Relaxed point defects in ScSb3Te6 (R-3m)

Each is one defect in a periodic cell, named by the atoms that it adds and removes. Nearby atoms may have rearranged, and its site needn't be the most stable one. Unless it was free, the lattice is the bulk crystal's, which may come from another functional.

W in place of one Sc atom (Sb18Sc5Te36W, charge +3), loosely relaxed in r2SCAN+rVV10:
60
Lattice="-4.2428 -2.4496 -10.3865 8.4855 4.8991 -10.3865 12.7283 -7.3487 0" pbc="T T T"
Sc 8.496 0.01 -18.982
Sb 14.827 -3.624 -18.752
Te 14.571 -6.278 -17.32
Te 8.512 -2.324 -17.189
Te 6.438 1.142 -17.195
Te 12.705 -2.428 -17.031
Te 8.516 -4.898 -14.139
Te 16.998 -4.872 -14.108
Te 12.764 -5.03 -14.002
Te 14.974 -1.196 -13.978
Te 2.017 -1.129 -14.007
Te 6.467 -1.145 -13.975
Te 10.472 -1.127 -13.985
Te 8.447 2.337 -13.923
Sb 2.157 -3.654 -12.465
Sb 10.641 -3.648 -12.459
Sb 8.509 -7.358 -12.445
Sb 6.359 -3.669 -12.431
Sb 14.842 -3.69 -12.417
Sb 4.231 0.011 -12.44
Sb 12.731 -0.006 -12.447
Sb 6.386 3.685 -12.332
Sc -0.021 -0.012 -12.19
Sc 8.496 -0.017 -12.149
Te 2.128 -6.121 -10.38
Te 6.36 -6.136 -10.375
Te 10.636 -6.119 -10.38
Te 4.256 -2.452 -10.388
Te 8.488 -2.451 -10.376
Te -4.238 -2.446 -10.385
Te 0.026 -2.428 -10.383
Te 12.732 -2.435 -10.392
Te 10.595 1.225 -10.374
Te 16.959 -2.628 -10.25
Te 2.242 1.286 -10.272
Te 6.2 1.291 -10.246
Sc 8.502 -4.898 -8.593
W 16.984 -4.886 -8.603
Sb 12.717 -4.92 -8.378
Sb -2.159 -1.252 -8.365
Sb 6.386 -1.266 -8.366
Sb 2.097 -1.227 -8.377
Sb 14.84 -1.179 -8.377
Sb 8.514 2.409 -8.357
Sb 4.242 -4.853 -8.336
Sb 10.644 -1.252 -8.346
Te 15.115 -3.816 -6.961
Te 4.246 0.299 -6.959
Te 8.448 -7.246 -6.813
Te 10.542 -3.766 -6.768
Te 2.003 -3.68 -6.767
Te 6.49 -3.723 -6.785
Te -0.044 -0.025 -6.667
Te 8.508 -0.038 -6.651
Te 4.261 -2.418 -3.757
Te 8.51 -2.628 -3.592
Te 2.249 1.298 -3.644
Te 10.493 -6.116 -3.542
Sb 2.12 -1.198 -2.049
Sc 8.48 -4.885 -1.769

W in place of one Sc atom (Sb18Sc5Te36W, charge +1, atomic moments summing to 1.8 μB), loosely relaxed in r2SCAN+rVV10:
60
Lattice="-4.2428 -2.4496 -10.3865 8.4855 4.8991 -10.3865 12.7283 -7.3487 0" pbc="T T T"
Sc 8.485 0.014 -18.984
Sb 14.841 -3.658 -18.744
Te 14.602 -6.258 -17.259
Te 8.509 -2.321 -17.189
Te 6.45 1.156 -17.186
Te 12.708 -2.432 -17.024
Te 8.523 -4.902 -14.164
Te 4.239 2.449 -14.134
Te 12.731 -5.041 -13.979
Te 14.976 -1.168 -13.987
Te 2 -1.149 -13.98
Te 6.484 -1.15 -13.982
Te 10.474 -1.144 -13.971
Te 8.48 2.311 -13.933
Sb 8.505 -7.346 -12.451
Sb 12.72 0.002 -12.452
Sb 2.146 -3.658 -12.436
Sb 6.359 -3.68 -12.445
Sb 10.632 -3.654 -12.439
Sb 14.842 -3.682 -12.417
Sb 4.234 0.002 -12.42
Sb 6.373 3.681 -12.38
Sc -0.009 -0.005 -12.163
Sc 8.478 -0.004 -12.141
Te 2.119 -6.115 -10.375
Te 6.362 -6.131 -10.38
Te 10.626 -6.122 -10.382
Te 4.256 -2.457 -10.4
Te 8.491 -2.457 -10.375
Te 0.015 -2.435 -10.38
Te 12.732 -2.437 -10.4
Te 10.598 1.226 -10.378
Te 8.481 4.896 -10.39
Te 16.964 -2.563 -10.32
Te 2.2 1.269 -10.322
Te 6.264 1.268 -10.318
Sc 8.504 -4.908 -8.596
W 4.251 2.452 -8.612
Sb -2.149 -1.246 -8.372
Sb 2.119 -1.224 -8.359
Sb 6.4 -1.25 -8.378
Sb 14.852 -1.182 -8.383
Sb 4.245 -4.867 -8.336
Sb 12.729 -4.909 -8.349
Sb 10.636 -1.243 -8.345
Sb 8.488 2.432 -8.343
Te 15.101 -3.788 -6.931
Te 4.267 0.269 -6.931
Te 8.468 -7.242 -6.804
Te 10.518 -3.752 -6.76
Te 2.002 -3.707 -6.764
Te 6.494 -3.725 -6.795
Te -0.021 -0.018 -6.644
Te 8.497 -0.033 -6.637
Te 4.258 -2.414 -3.781
Te 10.485 -6.069 -3.558
Te 8.49 -2.61 -3.574
Te 2.246 1.294 -3.634
Sb 2.132 -1.207 -2.059
Sc 8.479 -4.91 -1.757

W in place of one Sc atom (Sb18Sc5Te36W, charge -1, atomic moments summing to 1.9 μB), loosely relaxed in r2SCAN+rVV10:
60
Lattice="-4.2428 -2.4496 -10.3865 8.4855 4.8991 -10.3865 12.7283 -7.3487 0" pbc="T T T"
Sc 8.504 0.002 -18.988
Sb 14.846 -3.671 -18.754
Te 14.63 -6.245 -17.273
Te 8.479 -2.313 -17.177
Te 6.483 1.142 -17.194
Te 12.711 -2.458 -17.017
Te 8.526 -4.899 -14.164
Te 4.248 2.448 -14.152
Te 14.976 -1.171 -13.992
Te 1.97 -1.114 -13.956
Te 6.479 -1.149 -13.988
Te 10.471 -1.132 -13.968
Te 12.749 -5.083 -13.948
Te 8.507 2.276 -13.947
Sb 8.496 -7.342 -12.451
Sb 2.17 -3.665 -12.445
Sb 6.363 -3.67 -12.44
Sb 14.858 -3.685 -12.419
Sb 10.631 -3.635 -12.446
Sb 4.234 0.016 -12.425
Sb 12.729 0.001 -12.449
Sb 6.384 3.686 -12.418
Sc -0.002 0 -12.147
Sc 8.468 0.006 -12.146
Te 2.126 -6.12 -10.392
Te 6.369 -6.12 -10.385
Te 10.609 -6.123 -10.375
Te 4.252 -2.451 -10.392
Te 0.006 -2.449 -10.374
Te 8.489 -2.448 -10.39
Te 12.732 -2.443 -10.395
Te 10.614 1.224 -10.383
Te 16.975 -2.541 -10.342
Te 2.193 1.266 -10.327
Te 6.291 1.272 -10.348
Sc 8.497 -4.888 -8.601
W 4.255 2.451 -8.633
Sb -2.145 -1.244 -8.365
Sb 8.491 2.436 -8.354
Sb 4.245 -4.902 -8.34
Sb 12.73 -4.906 -8.343
Sb 6.344 -1.267 -8.329
Sb 2.122 -1.23 -8.349
Sb 10.611 -1.23 -8.349
Sb 14.809 -1.222 -8.337
Te 15.104 -3.821 -6.915
Te 4.235 0.292 -6.914
Te 8.47 -7.212 -6.815
Te 6.482 -3.751 -6.784
Te 2.021 -3.722 -6.762
Te 10.513 -3.733 -6.764
Te -0.016 -0.012 -6.632
Te 8.472 -0.014 -6.63
Te 4.265 -2.414 -3.78
Te 10.462 -6.02 -3.572
Te 8.501 -2.613 -3.573
Te 2.242 1.291 -3.622
Sb 2.136 -1.212 -2.056
Sc 8.48 -4.921 -1.762
Te 0.002 -0.001 -0.01

W in place of one Sc atom (Sb18Sc5Te36W, atomic moments summing to 2.5 μB), loosely relaxed in r2SCAN+rVV10:
60
Lattice="-4.2428 -2.4496 -10.3865 8.4855 4.8991 -10.3865 12.7283 -7.3487 0" pbc="T T T"
Sc 8.499 0.008 -18.988
Sb 14.851 -3.67 -18.749
Te 14.626 -6.249 -17.265
Te 8.503 -2.322 -17.191
Te 6.473 1.157 -17.189
Te 12.714 -2.455 -17.026
Te 8.521 -4.898 -14.157
Te 4.242 2.447 -14.151
Te 12.729 -5.056 -13.951
Te 6.484 -1.153 -13.99
Te 10.479 -1.153 -13.964
Te 14.976 -1.164 -13.992
Te 1.988 -1.147 -13.962
Te 8.485 2.296 -13.945
Sb 8.498 -7.349 -12.448
Sb 2.144 -3.66 -12.421
Sb 6.358 -3.677 -12.437
Sb 10.626 -3.658 -12.42
Sb 14.853 -3.682 -12.422
Sb 19.101 -3.667 -12.397
Sb 4.237 0.01 -12.43
Sb 12.723 -0.002 -12.445
Sc -0.001 -0.003 -12.148
Sc 8.472 -0.001 -12.146
Te 2.125 -6.121 -10.383
Te 6.365 -6.125 -10.384
Te 10.614 -6.124 -10.38
Te 4.25 -2.451 -10.393
Te 0.005 -2.445 -10.379
Te 8.488 -2.447 -10.38
Te 12.732 -2.445 -10.395
Te 10.608 1.224 -10.382
Te 16.975 -2.537 -10.34
Te 2.191 1.264 -10.333
Te 6.292 1.268 -10.342
Sc 8.501 -4.893 -8.602
W 4.253 2.453 -8.644
Sb -2.139 -1.24 -8.365
Sb 2.121 -1.23 -8.35
Sb 6.362 -1.24 -8.373
Sb 14.841 -1.22 -8.379
Sb 8.491 2.441 -8.351
Sb 4.25 -4.889 -8.336
Sb 12.728 -4.905 -8.344
Sb 10.621 -1.23 -8.342
Te 15.088 -3.798 -6.913
Te 4.249 0.268 -6.915
Te 8.478 -7.223 -6.81
Te 2.017 -3.722 -6.758
Te 6.488 -3.725 -6.797
Te 10.513 -3.737 -6.758
Te -0.014 -0.013 -6.635
Te 8.477 -0.014 -6.637
Te 4.26 -2.417 -3.773
Te 10.473 -6.05 -3.569
Te 8.485 -2.596 -3.571
Te 2.247 1.293 -3.623
Sb 2.127 -1.21 -2.055
Sc 8.477 -4.914 -1.762
Te 0 -0.003 -0.008

W in place of one Sc atom (Sb18Sc5Te36W, charge +2, atomic moments summing to 1 μB), loosely relaxed in r2SCAN+rVV10:
60
Lattice="-4.2428 -2.4496 -10.3865 8.4855 4.8991 -10.3865 12.7283 -7.3487 0" pbc="T T T"
Sc 8.485 0.01 -18.978
Sb 14.841 -3.643 -18.751
Te 14.578 -6.271 -17.287
Te 8.504 -2.319 -17.178
Te 6.44 1.154 -17.19
Te 12.715 -2.428 -17.027
Te 8.531 -4.898 -14.154
Te 16.955 -4.897 -14.125
Te 12.757 -5.028 -13.982
Te 14.962 -1.188 -13.978
Te 2.016 -1.135 -13.99
Te 6.465 -1.144 -13.977
Te 10.471 -1.131 -13.977
Te 8.471 2.313 -13.934
Sb 8.501 -7.346 -12.447
Sb 2.162 -3.658 -12.449
Sb 6.364 -3.674 -12.44
Sb 14.847 -3.68 -12.401
Sb 19.101 -3.665 -12.371
Sb 10.638 -3.64 -12.449
Sb 4.231 0.014 -12.427
Sb 12.723 0.013 -12.45
Sc 12.699 -7.363 -12.18
Sc 8.483 -0.009 -12.144
Te 2.117 -6.107 -10.379
Te 6.361 -6.133 -10.379
Te 10.63 -6.12 -10.378
Te 4.265 -2.457 -10.394
Te 8.492 -2.457 -10.377
Te 0.017 -2.43 -10.379
Te 12.732 -2.42 -10.396
Te 21.206 -2.45 -10.388
Te 10.591 1.23 -10.375
Te 16.959 -2.588 -10.281
Te 2.223 1.283 -10.289
Te 6.236 1.28 -10.281
Sc 8.497 -4.899 -8.589
W 4.24 2.445 -8.599
Sb 12.718 -4.911 -8.373
Sb 6.4 -1.258 -8.375
Sb -2.156 -1.247 -8.374
Sb 2.113 -1.227 -8.371
Sb 14.85 -1.163 -8.378
Sb 8.5 2.429 -8.359
Sb 4.245 -4.857 -8.334
Sb 10.639 -1.242 -8.338
Te 15.097 -3.782 -6.957
Te 4.268 0.268 -6.935
Te 8.46 -7.243 -6.806
Te 10.532 -3.756 -6.763
Te 2.002 -3.693 -6.765
Te 6.489 -3.725 -6.784
Te -0.033 -0.02 -6.666
Te 8.501 -0.027 -6.647
Te 4.264 -2.398 -3.77
Te 8.5 -2.616 -3.585
Te 2.244 1.296 -3.64
Te 10.484 -6.072 -3.549
Sb 2.121 -1.205 -2.053
Sc 8.472 -4.897 -1.76

W in place of one Sc atom (Sb18Sc5Te36W, charge +4, atomic moments summing to 0.6 μB), loosely relaxed in r2SCAN+rVV10:
60
Lattice="-4.2428 -2.4496 -10.3865 8.4855 4.8991 -10.3865 12.7283 -7.3487 0" pbc="T T T"
Te 10.613 -1.229 -20.763
Sc 8.494 0.001 -18.987
Sb 14.824 -3.625 -18.751
Te 14.564 -6.282 -17.328
Te 8.512 -2.323 -17.178
Te 6.433 1.147 -17.18
Te 12.721 -2.431 -17.027
Te 8.515 -4.896 -14.148
Te 16.999 -4.879 -14.096
Te 12.773 -5.022 -13.981
Te 14.965 -1.196 -13.98
Te 2.043 -1.129 -13.987
Te 6.462 -1.144 -13.98
Te 10.483 -1.137 -14.001
Te 8.449 2.339 -13.95
Sb 8.504 -7.354 -12.457
Sb 2.154 -3.661 -12.46
Sb 10.639 -3.651 -12.458
Sb 12.728 -0.002 -12.454
Sb 6.367 -3.67 -12.449
Sb 14.847 -3.677 -12.403
Sb 19.117 -3.656 -12.359
Sb 4.245 0.006 -12.417
Sc -0.018 -0.012 -12.175
Sc 8.51 -0.023 -12.163
Te 6.36 -6.138 -10.374
Te 10.622 -6.127 -10.379
Te 4.25 -2.457 -10.384
Te -4.233 -2.445 -10.383
Te 0.009 -2.435 -10.379
Te 8.477 -2.442 -10.368
Te 12.729 -2.44 -10.386
Te 10.587 1.223 -10.372
Te 16.972 -2.622 -10.254
Te 2.26 1.296 -10.268
Te 6.208 1.304 -10.234
Sc 8.498 -4.892 -8.592
W 16.982 -4.885 -8.612
Sb 12.713 -4.91 -8.388
Sb 6.389 -1.268 -8.361
Sb 2.102 -1.235 -8.39
Sb 14.846 -1.174 -8.367
Sb 8.515 2.407 -8.353
Sb 4.247 -4.859 -8.329
Sb -2.172 -1.259 -8.35
Sb 10.64 -1.248 -8.336
Te 15.093 -3.82 -6.959
Te 4.234 0.294 -6.968
Te 8.444 -7.253 -6.801
Te 10.549 -3.767 -6.766
Te 2.005 -3.677 -6.773
Te 6.489 -3.721 -6.775
Te -0.052 -0.03 -6.677
Te 8.503 -0.026 -6.649
Te 4.257 -2.422 -3.76
Te 10.498 -6.114 -3.57
Te 8.505 -2.616 -3.603
Te 2.255 1.296 -3.642
Sb 2.116 -1.204 -2.059
Sc 8.482 -4.876 -1.775

W in place of one Sc atom (Sb18Sc5Te36W, charge +4, atomic moments summing to 0.5 μB), relaxed in HSE06:
60
Lattice="-4.2428 -2.4496 -10.3865 8.4855 4.8991 -10.3865 12.7283 -7.3487 0" pbc="T T T"
Te 10.616 -1.237 -20.758
Sc 8.497 0.001 -19.014
Sb 14.821 -3.623 -18.781
Te 14.563 -6.281 -17.406
Te 8.521 -2.327 -17.231
Te 6.416 1.146 -17.246
Te 12.729 -2.429 -17.09
Te 8.506 -4.895 -14.065
Te 10.496 -1.143 -13.958
Te 4.277 2.466 -14.015
Te 12.767 -4.997 -13.909
Te 6.446 -1.153 -13.924
Te 14.949 -1.196 -13.921
Te 2.066 -1.144 -13.918
Te 8.449 2.353 -13.889
Sb 8.507 -7.364 -12.422
Sb 2.168 -3.67 -12.422
Sb 6.354 -3.672 -12.423
Sb 14.843 -3.669 -12.373
Sb 10.64 -3.639 -12.422
Sb 4.247 -0.004 -12.383
Sb 12.724 -0.01 -12.423
Sb 19.13 -3.649 -12.335
Sc -0.018 -0.013 -12.151
Sc 8.516 -0.028 -12.145
Te 6.358 -6.147 -10.368
Te 10.629 -6.127 -10.379
Te 4.25 -2.458 -10.374
Te -4.23 -2.446 -10.382
Te 0.014 -2.432 -10.375
Te 8.467 -2.435 -10.363
Te 12.73 -2.44 -10.377
Te 10.579 1.229 -10.368
Te 2.277 1.307 -10.266
Te 16.975 -2.643 -10.248
Te 6.189 1.315 -10.231
Sc 8.502 -4.891 -8.622
W 16.979 -4.891 -8.649
Sb 4.249 -4.856 -8.356
Sb 12.713 -4.902 -8.422
Sb -2.181 -1.262 -8.384
Sb 6.386 -1.262 -8.389
Sb 2.103 -1.239 -8.424
Sb 10.644 -1.246 -8.364
Sb 14.848 -1.174 -8.39
Sb 8.507 2.401 -8.388
Te 15.083 -3.818 -7.035
Te 4.225 0.286 -7.038
Te 8.443 -7.259 -6.861
Te 12.672 -7.377 -6.759
Te 10.566 -3.762 -6.829
Te 2.019 -3.672 -6.835
Te 6.488 -3.707 -6.835
Te 8.503 -0.021 -6.716
Te 4.26 -2.433 -3.678
Te 8.5 -2.609 -3.563
Te 2.244 1.293 -3.58
Te 10.509 -6.123 -3.513
Sb 2.115 -1.196 -2.028
Sc 8.48 -4.873 -1.754

W in place of one Sc atom (Sb18Sc5Te36W, charge +3), relaxed in HSE06:
60
Lattice="-4.2428 -2.4496 -10.3865 8.4855 4.8991 -10.3865 12.7283 -7.3487 0" pbc="T T T"
Te 10.612 -1.229 -20.763
Sc 8.495 0.01 -19.009
Sb 14.821 -3.621 -18.784
Te 14.576 -6.278 -17.399
Te 6.419 1.138 -17.256
Te 8.521 -2.33 -17.245
Te 12.71 -2.423 -17.1
Te 8.512 -4.896 -14.059
Te 17.007 -4.873 -14.037
Te 12.761 -5.011 -13.926
Te 6.455 -1.15 -13.915
Te 14.96 -1.198 -13.919
Te 2.038 -1.145 -13.942
Te 10.481 -1.135 -13.941
Te 8.445 2.349 -13.865
Sb 8.514 -7.367 -12.412
Sb 2.164 -3.658 -12.426
Sb 6.349 -3.667 -12.404
Sb 14.844 -3.686 -12.391
Sb 10.642 -3.639 -12.423
Sb 4.23 0.009 -12.411
Sb 12.726 -0.016 -12.417
Sb 6.399 3.691 -12.302
Sc -0.019 -0.016 -12.161
Sc 8.506 -0.023 -12.127
Te 6.359 -6.141 -10.37
Te 10.64 -6.12 -10.375
Te 4.261 -2.455 -10.38
Te -4.239 -2.448 -10.384
Te 0.026 -2.426 -10.375
Te 8.481 -2.445 -10.371
Te 12.734 -2.429 -10.387
Te 10.59 1.228 -10.37
Te 2.261 1.296 -10.272
Te 16.959 -2.655 -10.247
Te 6.178 1.304 -10.241
Sc 8.501 -4.896 -8.621
W 16.985 -4.888 -8.633
Sb 12.716 -4.92 -8.414
Sb 4.243 -4.845 -8.367
Sb -2.17 -1.257 -8.393
Sb 6.383 -1.259 -8.394
Sb 10.65 -1.251 -8.375
Sb 2.098 -1.231 -8.409
Sb 14.844 -1.177 -8.403
Sb 8.51 2.4 -8.391
Te 15.107 -3.81 -7.038
Te 4.247 0.288 -7.03
Te 8.439 -7.253 -6.875
Te 10.553 -3.762 -6.835
Te 2.014 -3.681 -6.828
Te 6.483 -3.71 -6.842
Te 12.68 -7.374 -6.747
Te 8.51 -0.035 -6.718
Te 4.262 -2.421 -3.675
Te 2.239 1.292 -3.581
Te 10.509 -6.123 -3.484
Te 8.503 -2.612 -3.547
Sb 2.116 -1.191 -2.018
Sc 8.48 -4.879 -1.747

W in place of one Sc atom (Sb18Sc5Te36W, charge +2, atomic moments summing to 1.1 μB), relaxed in HSE06:
60
Lattice="-4.2428 -2.4496 -10.3865 8.4855 4.8991 -10.3865 12.7283 -7.3487 0" pbc="T T T"
Sc 8.485 0.011 -19.004
Sb 14.837 -3.655 -18.78
Te 14.581 -6.268 -17.366
Te 8.509 -2.326 -17.232
Te 6.423 1.155 -17.248
Te 12.715 -2.431 -17.094
Te 8.526 -4.896 -14.067
Te 16.958 -4.898 -14.049
Te 12.752 -5.012 -13.917
Te 6.452 -1.15 -13.919
Te 14.955 -1.189 -13.921
Te 2.035 -1.146 -13.927
Te 10.477 -1.135 -13.927
Te 8.471 2.329 -13.882
Sb 8.501 -7.353 -12.418
Sb 2.171 -3.657 -12.41
Sb 6.352 -3.675 -12.406
Sb 14.84 -3.676 -12.377
Sb 10.642 -3.632 -12.412
Sb 4.232 0.009 -12.399
Sb 12.721 -0.001 -12.416
Sb 19.117 -3.658 -12.343
Sc -0.021 -0.013 -12.149
Sc 8.482 -0.004 -12.117
Te 2.119 -6.114 -10.376
Te 6.361 -6.136 -10.378
Te 10.634 -6.121 -10.374
Te 4.268 -2.458 -10.387
Te 8.486 -2.452 -10.372
Te 21.201 -2.453 -10.387
Te 0.017 -2.427 -10.374
Te 12.733 -2.414 -10.393
Te 10.591 1.233 -10.376
Te 16.955 -2.606 -10.289
Te 2.246 1.294 -10.291
Te 6.217 1.286 -10.285
Sc 8.493 -4.901 -8.618
W 4.235 2.443 -8.64
Sb 4.247 -4.857 -8.359
Sb 12.723 -4.902 -8.408
Sb -2.168 -1.252 -8.399
Sb 2.117 -1.227 -8.4
Sb 6.398 -1.249 -8.403
Sb 10.643 -1.238 -8.365
Sb 14.851 -1.167 -8.408
Sb 8.486 2.432 -8.39
Te 15.1 -3.783 -7.031
Te 4.266 0.27 -7.016
Te 8.456 -7.253 -6.864
Te 12.692 -7.361 -6.75
Te 10.542 -3.755 -6.83
Te 2.015 -3.69 -6.823
Te 6.48 -3.715 -6.835
Te 8.502 -0.024 -6.712
Te 4.265 -2.407 -3.681
Te 14.965 -6.054 -3.575
Te 10.499 -6.082 -3.498
Te 8.496 -2.612 -3.531
Sb 2.117 -1.2 -2.026
Sc 8.479 -4.906 -1.729

W in place of one Sc atom (Sb18Sc5Te36W, charge +1, atomic moments summing to 1.8 μB), relaxed in HSE06:
60
Lattice="-4.2428 -2.4496 -10.3865 8.4855 4.8991 -10.3865 12.7283 -7.3487 0" pbc="T T T"
Te 10.606 -1.222 -20.759
Sc 8.485 0.014 -19.009
Sb 14.84 -3.665 -18.772
Te 14.604 -6.258 -17.339
Te 8.512 -2.33 -17.242
Te 6.443 1.16 -17.236
Te 12.709 -2.432 -17.09
Te 8.512 -4.904 -14.079
Te 4.245 2.451 -14.057
Te 12.726 -5.024 -13.919
Te 2.01 -1.162 -13.918
Te 6.481 -1.156 -13.926
Te 14.967 -1.17 -13.931
Te 10.478 -1.146 -13.919
Te 8.48 2.328 -13.887
Sb 8.505 -7.354 -12.418
Sb 2.152 -3.658 -12.405
Sb 6.348 -3.677 -12.413
Sb 10.634 -3.651 -12.408
Sb 14.837 -3.679 -12.392
Sb 4.236 -0.005 -12.396
Sb 12.716 -0.012 -12.421
Sb 6.388 3.685 -12.353
Sc 0.001 0.001 -12.126
Sc 8.474 0.005 -12.112
Te 6.364 -6.134 -10.378
Te 10.627 -6.12 -10.379
Te 4.257 -2.457 -10.399
Te 8.486 -2.453 -10.37
Te 0.014 -2.436 -10.377
Te 12.733 -2.434 -10.399
Te 10.598 1.229 -10.379
Te 8.476 4.894 -10.386
Te 16.962 -2.586 -10.321
Te 2.214 1.276 -10.335
Te 6.249 1.277 -10.32
W 4.244 2.448 -8.651
Sc 8.503 -4.907 -8.621
Sb 4.245 -4.867 -8.362
Sb 12.734 -4.902 -8.383
Sb -2.158 -1.251 -8.394
Sb 2.124 -1.221 -8.392
Sb 6.398 -1.245 -8.41
Sb 10.638 -1.243 -8.371
Sb 14.852 -1.181 -8.414
Sb 8.484 2.437 -8.371
Te 15.1 -3.783 -7.011
Te 4.267 0.266 -7.012
Te 8.466 -7.251 -6.858
Te 2.014 -3.702 -6.82
Te 6.484 -3.716 -6.848
Te 10.529 -3.749 -6.817
Te -0.018 -0.011 -6.724
Te 8.496 -0.031 -6.705
Te 4.252 -2.421 -3.695
Te 2.244 1.292 -3.563
Te 10.502 -6.078 -3.503
Te 8.49 -2.609 -3.521
Sb 2.125 -1.207 -2.027
Sc 8.484 -4.92 -1.725

W in place of one Sc atom (Sb18Sc5Te36W, atomic moments summing to 2.6 μB), relaxed in HSE06:
60
Lattice="-4.2428 -2.4496 -10.3865 8.4855 4.8991 -10.3865 12.7283 -7.3487 0" pbc="T T T"
Sc 8.497 0.007 -19.01
Sb 14.852 -3.674 -18.78
Te 14.624 -6.251 -17.351
Te 8.503 -2.33 -17.24
Te 6.459 1.162 -17.239
Te 12.719 -2.458 -17.096
Te 8.507 -4.896 -14.074
Te 4.25 2.449 -14.065
Te 12.728 -5.043 -13.894
Te 2 -1.156 -13.902
Te 6.484 -1.16 -13.936
Te 10.481 -1.156 -13.907
Te 14.969 -1.163 -13.938
Te 8.489 2.308 -13.9
Sb 8.492 -7.355 -12.419
Sb 2.148 -3.659 -12.391
Sb 6.348 -3.671 -12.406
Sb 10.631 -3.658 -12.391
Sb 14.847 -3.676 -12.396
Sb 4.243 -0.001 -12.403
Sb 12.724 -0.016 -12.413
Sb 6.388 3.687 -12.373
Sc 0.006 0.002 -12.111
Sc 8.467 0.006 -12.114
Te 2.125 -6.123 -10.381
Te 6.365 -6.125 -10.382
Te 10.611 -6.122 -10.379
Te 4.25 -2.453 -10.39
Te 0.006 -2.447 -10.378
Te 8.487 -2.447 -10.38
Te 12.731 -2.444 -10.394
Te 10.609 1.226 -10.382
Te 16.976 -2.547 -10.346
Te 2.201 1.27 -10.342
Te 6.285 1.276 -10.346
W 4.249 2.451 -8.684
Sc 8.498 -4.893 -8.624
Sb 4.249 -4.885 -8.358
Sb 12.732 -4.9 -8.376
Sb -2.146 -1.243 -8.386
Sb 2.126 -1.225 -8.382
Sb 6.358 -1.238 -8.405
Sb 10.625 -1.229 -8.365
Sb 14.839 -1.223 -8.408
Sb 8.488 2.445 -8.383
Te 15.086 -3.795 -6.992
Te 4.253 0.266 -6.992
Te 8.478 -7.236 -6.861
Te 2.026 -3.713 -6.814
Te 6.475 -3.719 -6.847
Te 10.522 -3.732 -6.814
Te -0.012 -0.009 -6.712
Te 8.476 -0.009 -6.709
Te 4.258 -2.43 -3.689
Te 2.245 1.291 -3.553
Te 10.484 -6.053 -3.519
Te 8.484 -2.597 -3.513
Sb 2.121 -1.215 -2.027
Sc 8.48 -4.924 -1.728
Te -0.001 -0.003 -0.007
